Relaxed point defects in AgLi3Y4Se8 (R-3m)

Each is one defect in a periodic cell, named by the atoms that it adds and removes. Nearby atoms may have rearranged, and its site needn't be the most stable one. Unless it was free, the lattice is the bulk crystal's, which may come from another functional.

Li in place of one Se atom (Ag4Li13Se31Y16, charge +3), loosely relaxed in r2SCAN:
64
Lattice="0 9.4355 6.5129 8.1714 -4.7178 6.5129 8.1714 4.7178 -6.5129" pbc="T T T"
Se 4.109 4.709 -1.661
Se 12.167 4.717 -1.722
Se 8.221 4.767 -1.704
Se 6.22 8.273 -1.68
Se 10.219 1.252 -1.593
Li 6.182 3.494 -0.118
Li 7.702 6.831 -0.123
Li 10.205 3.54 -0.02
Li 12.292 0.018 0.059
Ag 8.192 -0.01 0.183
Li 10.286 8.221 0.543
Se 0.052 2.411 1.636
Se 4.035 2.389 1.632
Se 8.168 2.418 1.599
Se 12.257 2.393 1.609
Se 2.026 5.828 1.636
Se 6.201 5.914 1.556
Se 14.257 5.925 1.603
Se 10.233 5.992 1.613
Se 4.123 9.428 1.599
Se 8.281 9.372 1.593
Se 12.188 9.375 1.616
Se 6.155 12.947 1.598
Y 2.031 0.99 3.016
Y 4.246 4.824 3.014
Y 6.128 1.181 3.185
Y 10.212 1.166 3.216
Y 14.29 1.172 3.186
Y 8.217 4.738 3.23
Y 6.152 8.279 3.236
Y 12.262 11.741 3.232
Y 8.165 11.763 3.236
Y 12.23 4.708 3.284
Y 14.293 8.287 3.285
Y 10.212 8.262 3.558
Se 8.138 0.019 4.844
Se 6.078 3.617 4.794
Se 0.032 6.989 4.831
Se 4.068 7.008 4.81
Se 6.107 -3.513 4.872
Se 10.181 3.549 4.87
Se 8.113 7.033 4.918
Se 12.308 7.046 4.94
Se 2.061 10.599 4.854
Se 6.136 10.612 4.853
Ag 4.473 2.13 6.249
Li 6.095 -1.216 6.43
Li 10.227 -1.183 6.415
Li 8.186 2.407 6.429
Li 2.027 6.434 6.384
Li 4.15 9.415 6.395
Ag 8.142 -4.622 6.467
Ag 12.155 2.342 6.461
Li 6.127 5.907 6.494
Li 14.293 5.902 6.487
Li 10.217 5.86 6.573
Se 8.143 4.701 8.122
Se 2.066 8.186 8.07
Se 6.078 8.231 8.111
Se 10.257 8.233 8.114
Y 8.017 0.088 9.582
Y 10.22 3.556 9.699
Y 8.185 7.086 9.729
Y 12.264 7.071 9.743

Li in place of one Se atom (Ag4Li13Se31Y16, charge +2, atomic moments summing to 0.4 μB), loosely relaxed in r2SCAN:
64
Lattice="0 9.4355 6.5129 8.1714 -4.7178 6.5129 8.1714 4.7178 -6.5129" pbc="T T T"
Y 6.145 5.887 -3.284
Y 8.17 2.347 -3.241
Se 6.103 1.194 -1.65
Se 12.254 4.649 -1.655
Se 4.114 4.676 -1.652
Se 6.238 8.279 -1.66
Se 10.263 1.253 -1.599
Se 8.206 4.741 -1.634
Li 4.144 0.031 -0.042
Li 2.072 3.523 -0.025
Li 6.131 3.473 -0.04
Li 10.236 3.53 0.022
Li 7.72 6.768 -0.046
Li 6.135 10.613 0.006
Li 12.294 0.023 0.058
Li 10.204 8.267 0.453
Se 2.052 -1.166 1.63
Se 4.091 2.356 1.649
Se 8.19 2.366 1.608
Se 12.277 2.369 1.64
Se 6.122 5.887 1.626
Se 10.219 6.002 1.604
Se 4.119 9.407 1.609
Se 8.25 9.392 1.641
Se 12.169 9.382 1.601
Se 6.172 12.962 1.61
Se 0.074 2.375 1.662
Se 2.066 5.828 1.664
Y 2.069 1.093 3.188
Y 6.172 1.159 3.233
Y 4.181 4.739 3.188
Y 8.204 4.714 3.183
Y 12.253 4.725 3.249
Y 2.064 8.253 3.227
Y 10.225 1.17 3.255
Y 6.137 8.264 3.267
Y 10.222 8.257 3.513
Se 0.033 6.971 4.845
Se 8.179 -0.004 4.89
Se 6.183 3.576 4.865
Se 10.181 3.575 4.857
Se 4.082 7.036 4.879
Se 8.134 6.997 4.909
Se 12.311 7.045 4.935
Se 2.093 10.61 4.865
Se 14.254 10.627 4.859
Ag 3.911 2.457 5.569
Ag 12.24 2.384 6.238
Ag 8.194 9.42 6.283
Li 6.108 -1.17 6.485
Li 8.155 2.372 6.482
Li 6.149 5.885 6.535
Li 2.078 6.453 6.463
Li 10.213 5.856 6.573
Se 6.076 1.213 8.074
Se 6.133 8.241 8.123
Se 10.229 8.249 8.128
Se 8.174 4.696 8.153
Y 8.036 0.073 9.574
Y 4.108 7.042 9.698
Y 12.265 7.071 9.702
Y 6.115 3.546 9.76
Y 8.187 7.071 9.771
Ag 8.142 4.718 12.756

Li in place of one Y atom (Ag4Li13Se32Y15, charge -2), loosely relaxed in r2SCAN:
64
Lattice="0 9.4355 6.5129 8.1714 -4.7178 6.5129 8.1714 4.7178 -6.5129" pbc="T T T"
Y 4.091 2.364 -3.259
Y 6.119 5.905 -3.241
Se 8.173 4.722 -1.639
Ag 0.002 0.001 0.001
Li 4.128 0.004 -0.005
Ag 8.176 -0.003 0.007
Li 2.067 3.57 -0.007
Ag 4.093 7.073 0.015
Ag 12.258 7.075 0.005
Li 6.216 3.579 0.11
Li 10.131 3.59 0.115
Li 8.177 6.991 0.108
Se 6.105 -1.183 1.646
Se 8.175 2.349 1.609
Se 0.004 2.37 1.631
Se 4.086 2.358 1.616
Se 12.268 2.357 1.612
Se 2.027 5.877 1.643
Se 6.13 5.9 1.61
Se 10.217 5.9 1.616
Se 8.175 9.445 1.612
Se 4.097 9.467 1.645
Se 12.252 9.463 1.646
Y 10.181 1.247 3.247
Y 12.183 4.717 3.246
Y 6.177 8.193 3.249
Y 10.174 8.197 3.248
Y 4.089 -2.355 3.252
Y 2.058 1.187 3.27
Y 6.169 1.244 3.251
Y 4.169 4.718 3.251
Li 8.181 4.72 3.267
Y 8.174 11.784 3.267
Se 4.096 -0.022 4.858
Se 8.176 -0.006 4.883
Se 12.254 -0.024 4.859
Se 6.128 3.535 4.891
Se 10.229 3.533 4.896
Se 2.023 3.559 4.859
Se 14.322 3.558 4.858
Se 4.083 7.084 4.882
Se 8.176 7.092 4.898
Se 12.265 7.083 4.88
Se 6.102 10.629 4.858
Se 10.243 10.623 4.854
Li 8.176 2.444 6.395
Li 6.218 5.844 6.382
Li 10.151 5.858 6.396
Li 6.114 -1.145 6.508
Li 2.067 5.865 6.501
Li 14.283 5.869 6.503
Li 12.223 9.438 6.507
Se 8.177 4.72 8.133
Se 2.058 8.253 8.141
Se 14.297 8.255 8.14
Se 6.156 1.159 8.153
Se 10.251 8.244 8.156
Y 6.128 3.533 9.738
Y 10.223 3.533 9.737
Y 8.175 7.088 9.739
Y 8.175 0.005 9.767
Se 8.174 2.354 11.385
Se 6.121 5.903 11.381
Se 10.224 5.901 11.384

Ag in place of one Se atom (Ag5Li12Se31Y16, charge +1), loosely relaxed in r2SCAN:
64
Lattice="0 9.4355 6.5129 8.1714 -4.7178 6.5129 8.1714 4.7178 -6.5129" pbc="T T T"
Se 10.222 3.538 -4.873
Y 8.168 9.442 -3.239
Se 2.057 1.181 -1.63
Se 6.104 1.194 -1.622
Se 10.23 1.189 -1.637
Se 4.091 4.706 -1.629
Se 8.188 4.738 -1.634
Se 12.242 4.72 -1.636
Se 6.16 8.265 -1.625
Se 8.18 11.765 -1.624
Ag 10.289 8.213 -1.264
Ag 8.177 -0.001 0.018
Li 6.141 3.531 -0.031
Li 10.208 3.527 -0.004
Li 7.938 6.948 0.107
Se 4.075 2.367 1.645
Se 8.173 2.389 1.632
Se 12.267 2.363 1.622
Se 6.135 5.892 1.64
Se 10.195 5.916 1.581
Se 4.093 9.449 1.635
Se 8.189 9.427 1.593
Se 6.124 12.964 1.632
Se 0.027 2.39 1.662
Se 2.032 5.861 1.66
Y 2.053 1.137 3.209
Y 6.133 1.176 3.24
Y 10.223 1.172 3.246
Y 14.3 1.179 3.248
Y 4.127 4.733 3.208
Y 12.256 4.711 3.25
Y 4.094 -2.363 3.265
Y 12.253 -2.351 3.254
Y 8.182 4.72 3.264
Y 6.14 8.276 3.266
Y 10.208 8.26 3.261
Y 8.158 11.778 3.267
Se 8.171 0.003 4.875
Se 6.12 3.552 4.876
Se 10.2 3.556 4.87
Se 4.077 7.056 4.88
Se 8.173 7.06 4.875
Se 12.262 7.076 4.857
Se 14.279 10.62 4.87
Ag 8.139 -4.658 6.512
Li 6.147 -1.195 6.505
Li 10.212 -1.18 6.504
Li 8.195 2.352 6.509
Ag 12.186 2.359 6.509
Li 6.137 5.909 6.509
Li 10.222 5.906 6.517
Li 14.286 5.906 6.514
Li 4.1 9.434 6.485
Li 12.255 9.427 6.518
Ag 4.231 2.278 6.615
Li 2.047 6.173 6.617
Se 6.191 1.145 8.148
Se 4.063 4.73 8.098
Se 8.175 4.712 8.134
Se 6.106 8.243 8.141
Se 10.237 8.244 8.133
Y 6.137 3.545 9.764
Y 10.213 3.537 9.761
Y 8.181 7.078 9.758

Ag in place of one Se atom (Ag5Li12Se31Y16, charge -1), loosely relaxed in r2SCAN:
64
Lattice="0 9.4355 6.5129 8.1714 -4.7178 6.5129 8.1714 4.7178 -6.5129" pbc="T T T"
Se 6.138 3.529 -4.862
Se 10.214 3.613 -4.818
Se 8.248 7.072 -4.788
Y 8.184 2.361 -3.225
Y 6.162 5.897 -3.231
Y 10.324 5.941 -3.069
Se 2.086 1.179 -1.615
Se 6.102 1.197 -1.623
Se 12.339 4.44 -1.552
Se 4.109 4.682 -1.618
Se 8.175 4.713 -1.561
Ag 9.925 8.427 -1.268
Li 10.238 3.48 0.026
Li 14.327 3.474 0.01
Li 4.125 0.035 0.054
Li 2.078 3.523 0.088
Li 6.116 3.491 0.056
Li 7.818 6.967 0.066
Se 10.238 -1.19 1.645
Se 10.221 5.915 1.562
Se 4.099 9.437 1.648
Se 8.169 9.438 1.617
Se 6.168 -1.15 1.659
Se 4.118 2.343 1.669
Se 8.167 2.312 1.654
Se 12.28 2.32 1.65
Se 2.089 5.838 1.725
Se 6.062 5.864 1.693
Y 8.198 4.718 3.154
Y 12.243 4.736 3.211
Y 16.263 4.765 3.203
Y 10.238 8.247 3.202
Y 8.191 -2.359 3.288
Y 10.223 1.169 3.287
Y 2.064 8.235 3.282
Y 6.129 8.25 3.283
Y 6.103 1.199 3.397
Y 4.101 4.605 3.447
Se 8.2 7.052 4.847
Se 14.272 3.549 4.883
Se 10.22 3.565 4.854
Se 12.257 7.078 4.875
Se 16.319 7.101 4.878
Se 10.251 10.602 4.855
Se 8.215 -0.024 4.951
Se 6.41 3.612 4.965
Se 4.093 7.08 4.953
Ag 4.04 2.386 5.562
Ag 8.195 9.416 6.356
Ag 8.123 -4.581 6.49
Ag 12.105 2.341 6.475
Li 8.242 2.372 6.523
Li 6.193 5.91 6.538
Li 10.202 5.893 6.492
Li 14.317 5.891 6.487
Li 12.26 9.449 6.491
Li 1.96 6.262 6.578
Se 6.104 1.196 8.105
Se 4.075 4.709 8.071
Se 8.218 4.722 8.162
Y 6.103 3.544 9.719
Y 4.098 7.048 9.673
Y 12.259 7.074 9.758
Se 6.114 5.88 11.368

Y in place of one Se atom (Ag4Li12Se31Y17, charge +1), relaxed in r2SCAN:
64
Lattice="0 9.4355 6.5129 8.1714 -4.7178 6.5129 8.1714 4.7178 -6.5129" pbc="T T T"
Y 8.103 2.425 -3.284
Y 12.165 2.439 -3.288
Y 8.137 9.459 -3.16
Se 6.051 1.227 -1.657
Se 12.135 4.746 -1.695
Se 10.169 1.256 -1.637
Se 14.21 1.261 -1.64
Se 8.144 4.795 -1.644
Li 10.08 3.53 -0.089
Li 6.046 3.61 -0.065
Y 12.093 7.177 -0.063
Ag 8.089 0.053 -0.031
Ag 16.273 0.079 0.022
Li 14.239 3.03 0.147
Li 7.899 7.016 0.054
Se 4.022 2.397 1.515
Se 1.982 -1.121 1.594
Se 14.211 -1.13 1.624
Se 8.132 2.46 1.565
Se 12.228 2.454 1.62
Se 6.053 5.924 1.594
Se 10.151 5.964 1.624
Se 8.111 9.474 1.622
Se 12.164 9.465 1.625
Se 16.277 2.463 1.657
Se 14.173 5.972 1.872
Y 6.079 1.207 3.064
Y 10.2 1.238 3.139
Y 2.009 1.271 3.195
Y 3.987 4.706 3.189
Y 8.059 4.762 3.225
Y 6.04 8.289 3.228
Y 12.19 -2.319 3.251
Y 14.254 1.213 3.273
Y 10.091 8.331 3.311
Y 12.17 4.733 3.388
Y 14.243 8.33 3.38
Se 8.311 -0.08 4.725
Se 10.145 -3.491 4.843
Se 12.183 0.039 4.843
Se 6.039 3.634 4.82
Se 10.099 3.578 4.871
Se 14.274 3.572 4.932
Se 4.007 7.064 4.866
Se 8.084 7.081 4.873
Se 12.15 7.142 4.924
Se 16.301 7.087 4.931
Ag 6.433 0.994 5.95
Li 6.066 6.024 6.422
Li 10.198 -1.173 6.461
Ag 12.156 2.381 6.532
Li 10.181 5.986 6.522
Li 12.17 9.423 6.521
Li 3.979 9.471 6.45
Li 14.235 5.943 6.558
Li 1.957 6.177 6.571
Li 8.574 2.664 6.657
Se 8.078 4.699 8.129
Se 12.172 4.773 8.137
Se 6.023 8.242 8.072
Se 10.178 8.279 8.084
Se 10.092 1.189 8.166
Y 8.113 7.061 9.65
Y 10.162 3.565 9.786

Y in place of one Se atom (Ag4Li12Se31Y17, charge +3), loosely relaxed in r2SCAN:
64
Lattice="0 9.4355 6.5129 8.1714 -4.7178 6.5129 8.1714 4.7178 -6.5129" pbc="T T T"
Y 8.174 2.389 -3.266
Se 12.162 4.703 -1.694
Se 8.183 4.766 -1.671
Se 6.204 8.248 -1.657
Se 10.22 1.255 -1.603
Li 7.326 6.596 -0.214
Li 4.132 0.086 -0.055
Li 6.078 3.459 -0.057
Li 10.199 3.472 -0.04
Y 10.321 8.206 0.027
Ag 8.174 0.001 0.134
Li 12.299 0.024 0.053
Se 4.079 2.362 1.574
Se 8.172 2.42 1.59
Se 12.25 2.398 1.597
Se 10.235 5.985 1.63
Se 4.135 9.433 1.578
Se 8.302 9.361 1.591
Se 12.198 9.378 1.639
Se 6.156 12.932 1.578
Se 2.048 -1.11 1.679
Se 14.388 5.849 1.749
Se 6.071 5.861 1.673
Y 14.29 1.161 3.136
Y 4.075 -2.341 3.231
Y 2.03 1.233 3.164
Y 6.136 1.176 3.159
Y 10.212 1.171 3.221
Y 0.077 4.673 3.232
Y 4.035 4.703 3.158
Y 8.15 4.721 3.226
Y 6.104 8.239 3.245
Y 12.299 4.682 3.3
Y 10.209 8.261 3.596
Se 8.136 0.021 4.837
Se 12.283 -0.013 4.825
Se 6.091 3.631 4.819
Se 10.172 3.58 4.832
Se 4.05 7.039 4.841
Se 6.143 10.605 4.827
Se 14.247 10.631 4.836
Se 0.045 7.012 4.853
Se 8.109 7.032 4.906
Se 12.31 7.045 4.934
Ag 4.859 1.913 6.242
Li 2.033 6.894 6.294
Ag 8.115 -4.623 6.389
Li 10.217 -1.182 6.423
Ag 12.145 2.359 6.375
Li 6.189 -1.235 6.501
Li 8.251 2.336 6.5
Li 6.18 5.945 6.472
Li 14.251 5.925 6.474
Li 10.214 5.851 6.566
Se 8.183 -2.323 8.084
Se 10.19 1.152 8.082
Se 8.135 4.706 8.11
Se 6.078 8.226 8.103
Se 10.247 8.238 8.107
Y 10.226 3.556 9.646
Y 8.179 7.083 9.735
Y 12.268 7.069 9.73
Y 6.182 3.521 9.816
Se 10.236 5.876 11.34

Y in place of one Se atom (Ag4Li12Se31Y17, charge +5), loosely relaxed in r2SCAN:
64
Lattice="0 9.4355 6.5129 8.1714 -4.7178 6.5129 8.1714 4.7178 -6.5129" pbc="T T T"
Y 8.08 2.379 -3.263
Y 12.185 2.415 -3.204
Se 8.226 4.861 -1.709
Se 6.064 1.218 -1.627
Se 10.168 1.294 -1.598
Se 6.181 8.329 -1.635
Se 8.135 11.717 -1.637
Li 6.162 3.618 -0.2
Li 10.109 3.56 -0.058
Li 12.201 0.012 0.058
Li 7.84 7.156 0.1
Li 10.011 10.871 0.087
Ag 8.106 0.039 0.248
Li 14.251 3.027 0.156
Y 12.088 7.177 0.166
Se 3.937 2.447 1.522
Se 8.14 2.521 1.54
Se 6.192 5.955 1.536
Se 14.253 -1.13 1.618
Se 12.241 2.496 1.629
Se 8.169 9.439 1.621
Se 10.128 5.981 1.67
Se 12.144 9.475 1.671
Se 14.025 6.06 1.78
Y 1.922 1.03 2.883
Y 6.078 1.209 2.857
Y 4.154 4.9 2.883
Y 10.218 1.214 3.103
Y 16.099 4.864 3.092
Y 12.211 -2.331 3.249
Y 14.243 1.206 3.26
Y 8.088 4.759 3.303
Y 6.068 8.327 3.254
Y 12.131 4.7 3.473
Y 10.087 8.33 3.46
Y 14.256 8.378 3.471
Se 8.253 -0.044 4.644
Se 12.203 0.052 4.846
Se 3.932 0.24 4.804
Se 5.851 3.544 4.803
Se 3.987 6.957 4.805
Se 6.062 -3.413 4.878
Se 10.07 3.537 4.879
Se 8.05 7.058 4.915
Se 12.189 7.118 4.958
Ag 6.405 0.984 5.871
Li 10.197 -1.169 6.336
Li 4.033 9.371 6.314
Ag 12.23 2.423 6.472
Li 6.064 5.978 6.456
Ag 16.291 9.427 6.51
Li 10.173 5.94 6.569
Li 14.209 5.953 6.578
Li 8.559 2.644 6.652
Se 2.03 8.174 8.049
Se 8.125 -2.225 8.126
Se 10.078 1.156 8.122
Se 8.046 4.667 8.137
Se 12.195 4.736 8.132
Se 5.973 8.206 8.051
Se 10.217 8.257 8.065
Y 8.144 7.061 9.611
Y 10.162 3.575 9.766
Se 10.139 5.917 11.357

Y in place of one Se atom (Ag4Li12Se31Y17, charge -1, atomic moments summing to 1.1 μB), loosely relaxed in r2SCAN:
64
Lattice="0 9.4355 6.5129 8.1714 -4.7178 6.5129 8.1714 4.7178 -6.5129" pbc="T T T"
Ag 8.154 4.786 -6.25
Y 12.221 2.403 -3.155
Y 8.466 9.263 -2.637
Se 8.089 4.648 -1.724
Se 10.14 1.219 -1.64
Se 12.146 4.868 -1.582
Y 10.898 7.871 -0.28
Li 4.113 0.069 -0.078
Li 6.088 3.477 -0.086
Li 10.069 3.531 -0.065
Li 7.702 6.72 -0.148
Ag 8.128 0.028 0.264
Ag 4.018 7.062 0.261
Se 8.281 9.379 1.433
Se 4.078 2.363 1.53
Se 12.238 2.371 1.521
Se 6.025 -1.162 1.63
Se 2.103 -1.142 1.647
Se 8.108 2.444 1.633
Se 6.128 5.831 1.644
Se 9.959 5.906 1.583
Y 12.304 4.822 2.998
Y 6.134 8.281 3.112
Y 8.153 11.781 3.113
Y 1.988 1.224 3.177
Y 6.055 1.224 3.219
Y 10.183 1.22 3.19
Y 14.261 1.2 3.19
Y 4.021 4.746 3.172
Y 12.23 -2.341 3.266
Y 10.175 8.283 3.287
Y 8.12 4.73 3.358
Se 8.128 0.026 4.824
Se 12.205 0.022 4.827
Se 10.25 3.573 4.797
Se 12.265 7.072 4.775
Se 4.106 7.185 4.788
Se 6.134 10.613 4.786
Se 14.183 3.487 4.9
Se 5.939 3.566 4.927
Se 8.103 7.122 4.873
Li 10.222 5.872 6.417
Li 6.064 6.026 6.446
Li 14.191 5.956 6.397
Li 2.101 6.494 6.358
Li 12.285 9.444 6.421
Li 10.182 -1.166 6.494
Li 8.362 2.269 6.549
Li 6.3 -1.291 6.558
Ag 5.037 1.816 6.944
Se 8.153 4.731 8.034
Se 12.229 4.807 8.083
Se 3.957 4.939 8.1
Se 10.231 8.249 8.107
Se 14.21 8.24 8.081
Se 8.173 -2.274 8.194
Se 10.14 1.139 8.19
Se 6.731 0.832 8.499
Y 6.064 3.449 9.511
Y 10.18 3.565 9.698
Y 8.121 7.085 9.7
Se 6.118 5.853 11.311
Se 10.168 5.932 11.339
Se 8.158 2.486 11.411

Y in place of one Se atom (Ag4Li12Se31Y17, charge -3), loosely relaxed in r2SCAN:
64
Lattice="0 9.4355 6.5129 8.1714 -4.7178 6.5129 8.1714 4.7178 -6.5129" pbc="T T T"
Ag 8.159 4.765 -6.216
Y 10.12 5.936 -3.306
Y 12.205 2.404 -3.193
Y 8.518 9.236 -2.51
Se 8.026 4.58 -1.764
Se 10.129 1.215 -1.658
Se 12.123 4.85 -1.581
Y 10.981 7.817 -0.35
Li 7.817 6.654 -0.212
Li 4.113 0.086 -0.079
Li 6.071 3.472 -0.077
Li 10.052 3.555 -0.097
Ag 8.132 0.027 0.189
Ag 4.042 7.066 0.294
Se 8.289 9.373 1.36
Se 4.058 2.375 1.519
Se 12.223 2.364 1.501
Se 2.129 -1.148 1.606
Se 6.029 -1.145 1.618
Se 8.093 2.43 1.621
Se 6.147 5.807 1.605
Se 9.964 5.908 1.565
Se 16.329 2.432 1.665
Y 12.311 4.832 2.972
Y 6.15 8.269 3.048
Y 8.17 11.769 3.052
Y 10.166 1.231 3.181
Y 14.246 1.204 3.184
Y 5.999 1.254 3.234
Y 4.004 4.78 3.204
Y 10.179 8.28 3.234
Y 12.23 -2.342 3.26
Y 8.115 4.74 3.325
Se 4.135 7.272 4.749
Se 6.14 10.608 4.747
Se 10.159 -3.482 4.808
Se 8.105 0.039 4.823
Se 12.181 0.017 4.809
Se 10.231 3.572 4.786
Se 12.251 7.083 4.759
Se 14.151 3.46 4.911
Se 5.942 3.59 4.932
Se 8.098 7.136 4.852
Li 2.228 6.416 6.302
Li 10.213 5.874 6.367
Li 6.032 6.031 6.414
Li 14.165 5.983 6.368
Li 12.278 9.453 6.367
Li 10.181 -1.16 6.524
Li 6.289 -1.267 6.575
Li 8.322 2.261 6.576
Ag 5.089 1.779 6.994
Se 8.153 4.747 8.013
Se 12.219 4.832 8.051
Se 3.957 4.935 8.081
Se 14.184 8.234 8.052
Se 10.218 8.256 8.102
Se 10.144 1.156 8.173
Se 6.788 0.799 8.577
Y 6.061 3.433 9.485
Y 10.169 3.571 9.694
Y 8.104 7.095 9.691
Se 6.104 5.869 11.294
Se 8.166 2.528 11.422

Y in place of one Se atom (Ag4Li12Se31Y17, charge +2, atomic moments summing to 0.6 μB), loosely relaxed in r2SCAN:
64
Lattice="0 9.4355 6.5129 8.1714 -4.7178 6.5129 8.1714 4.7178 -6.5129" pbc="T T T"
Ag 8.117 4.814 -6.266
Y 8.098 2.417 -3.301
Y 12.172 2.413 -3.262
Y 8.107 9.476 -3.136
Se 6.072 1.214 -1.652
Se 8.171 4.81 -1.659
Se 10.168 1.271 -1.639
Li 10.102 3.542 -0.078
Li 6.068 3.622 -0.126
Y 11.976 7.242 -0.101
Li 7.917 7.027 0.05
Li 14.249 3.035 0.128
Ag 8.106 0.042 0.155
Ag 3.978 7.082 0.248
Se 4.011 2.403 1.465
Se 8.144 2.49 1.548
Se 2.02 -1.132 1.623
Se 14.2 -1.137 1.625
Se 12.236 2.46 1.611
Se 6.078 5.895 1.624
Se 10.135 5.969 1.617
Se 8.121 9.468 1.618
Se 12.156 9.471 1.619
Se 14.167 5.976 1.844
Y 6.086 1.204 2.924
Y 10.216 1.24 3.131
Y 1.997 1.269 3.144
Y 3.982 4.718 3.136
Y 8.086 4.768 3.249
Y 6.044 8.295 3.212
Y 12.206 -2.327 3.29
Y 14.255 1.217 3.26
Y 10.081 8.336 3.343
Y 12.167 4.721 3.39
Y 14.251 8.338 3.385
Se 8.248 -0.042 4.686
Se 6.053 -3.456 4.847
Se 10.124 -3.503 4.847
Se 4.03 0.085 4.821
Se 12.184 0.062 4.848
Se 6.022 3.549 4.82
Se 10.104 3.566 4.846
Se 14.265 3.569 4.931
Se 4.007 7.034 4.85
Se 8.071 7.072 4.873
Se 12.163 7.133 4.918
Se 16.299 7.095 4.931
Ag 6.404 1.016 5.935
Li 10.175 -1.16 6.411
Li 6.066 5.997 6.434
Li 3.98 9.446 6.389
Li 10.177 5.967 6.512
Li 12.183 9.435 6.509
Li 8.575 2.658 6.64
Li 14.239 5.939 6.562
Li 1.961 6.149 6.563
Se 8.076 4.691 8.121
Se 12.173 4.788 8.14
Se 6.003 8.217 8.057
Se 10.205 8.264 8.092
Se 8.1 -2.209 8.16
Se 10.049 1.171 8.155
Y 8.12 7.048 9.643
Y 10.16 3.563 9.772

Y in place of one Se atom (Ag4Li12Se31Y17, charge +4, atomic moments summing to 0.4 μB), loosely relaxed in r2SCAN:
64
Lattice="0 9.4355 6.5129 8.1714 -4.7178 6.5129 8.1714 4.7178 -6.5129" pbc="T T T"
Ag 8.124 4.797 -6.384
Y 8.081 2.387 -3.278
Y 12.188 2.404 -3.232
Se 8.191 4.832 -1.688
Se 6.069 1.214 -1.641
Se 10.172 1.287 -1.625
Li 6.108 3.614 -0.176
Li 10.12 3.543 -0.065
Li 12.202 0.002 0.024
Y 12.038 7.206 0.046
Li 14.255 3.045 0.131
Li 7.86 7.059 0.066
Li 10.076 10.897 0.066
Ag 8.114 0.031 0.179
Se 3.974 2.423 1.493
Se 8.152 2.509 1.527
Se 14.233 -1.137 1.61
Se 12.241 2.479 1.609
Se 6.118 5.918 1.588
Se 10.121 5.976 1.644
Se 8.144 9.452 1.618
Se 12.146 9.478 1.647
Se 14.06 6.038 1.791
Y 6.093 1.199 2.861
Y 1.942 1.153 3.005
Y 4.057 4.818 3.002
Y 10.221 1.223 3.098
Y 14.244 1.208 3.247
Y 16.161 4.826 3.211
Y 6.06 8.323 3.236
Y 12.212 -2.335 3.257
Y 8.096 4.756 3.273
Y 12.133 4.696 3.435
Y 10.078 8.336 3.41
Y 14.257 8.377 3.437
Se 8.251 -0.046 4.646
Se 12.192 0.055 4.837
Se 4.003 0.17 4.804
Se 5.941 3.53 4.803
Se 3.997 7 4.825
Se 6.058 -3.426 4.855
Se 10.081 3.546 4.851
Se 14.303 3.597 4.889
Se 16.294 7.045 4.89
Se 8.057 7.057 4.886
Se 12.181 7.119 4.925
Ag 6.434 1.013 5.896
Li 4.009 9.414 6.338
Li 10.192 -1.166 6.354
Li 6.078 5.975 6.447
Li 10.184 5.944 6.537
Ag 12.164 2.377 6.602
Li 8.581 2.651 6.645
Li 14.213 5.948 6.57
Se 5.988 8.197 8.039
Se 8.114 -2.208 8.134
Se 10.058 1.158 8.131
Se 8.06 4.673 8.122
Se 12.188 4.754 8.125
Se 2.026 8.255 8.103
Se 10.213 8.257 8.068
Y 8.137 7.049 9.61
Y 10.161 3.574 9.762
Se 10.131 5.925 11.352

Y in place of one Se atom (Ag4Li12Se31Y17, charge -2, atomic moments summing to 0.5 μB), loosely relaxed in r2SCAN:
64
Lattice="0 9.4355 6.5129 8.1714 -4.7178 6.5129 8.1714 4.7178 -6.5129" pbc="T T T"
Ag 8.148 4.777 -6.234
Y 12.212 2.401 -3.191
Y 8.483 9.256 -2.611
Se 10.131 1.22 -1.652
Se 8.07 4.632 -1.74
Se 12.132 4.856 -1.589
Y 10.944 7.84 -0.324
Li 7.745 6.69 -0.164
Li 4.12 0.074 -0.089
Li 6.084 3.473 -0.087
Li 10.064 3.533 -0.09
Ag 8.131 0.027 0.207
Ag 4.025 7.069 0.276
Se 8.271 9.381 1.41
Se 4.076 2.364 1.504
Se 12.235 2.367 1.505
Se 6.031 -1.155 1.616
Se 2.114 -1.137 1.614
Se 8.104 2.434 1.619
Se 6.13 5.816 1.613
Se 9.96 5.909 1.562
Y 12.305 4.834 2.972
Y 6.134 8.273 3.082
Y 8.158 11.783 3.084
Y 1.986 1.221 3.183
Y 6.032 1.235 3.221
Y 10.175 1.226 3.176
Y 14.259 1.202 3.184
Y 4.025 4.747 3.178
Y 10.172 8.282 3.249
Y 12.226 -2.34 3.259
Y 8.117 4.737 3.325
Se 8.118 0.031 4.82
Se 12.195 0.025 4.813
Se 10.239 3.576 4.784
Se 12.254 7.08 4.76
Se 4.11 7.208 4.772
Se 6.13 10.614 4.764
Se 14.172 3.484 4.894
Se 5.942 3.581 4.922
Se 8.096 7.129 4.861
Li 10.211 5.873 6.383
Li 6.057 6.031 6.421
Li 14.176 5.972 6.377
Li 2.163 6.465 6.351
Li 12.277 9.455 6.382
Li 10.188 -1.164 6.503
Li 6.299 -1.294 6.553
Li 8.352 2.266 6.555
Ag 5.065 1.796 6.955
Se 8.154 4.734 8.018
Se 12.221 4.815 8.064
Se 3.954 4.934 8.077
Se 14.197 8.241 8.063
Se 10.224 8.252 8.098
Se 8.171 -2.277 8.184
Se 10.143 1.14 8.18
Se 6.76 0.813 8.513
Y 6.055 3.437 9.487
Y 10.175 3.563 9.694
Y 8.112 7.089 9.686
Se 6.107 5.86 11.295
Se 10.16 5.938 11.325
Se 8.156 2.497 11.408
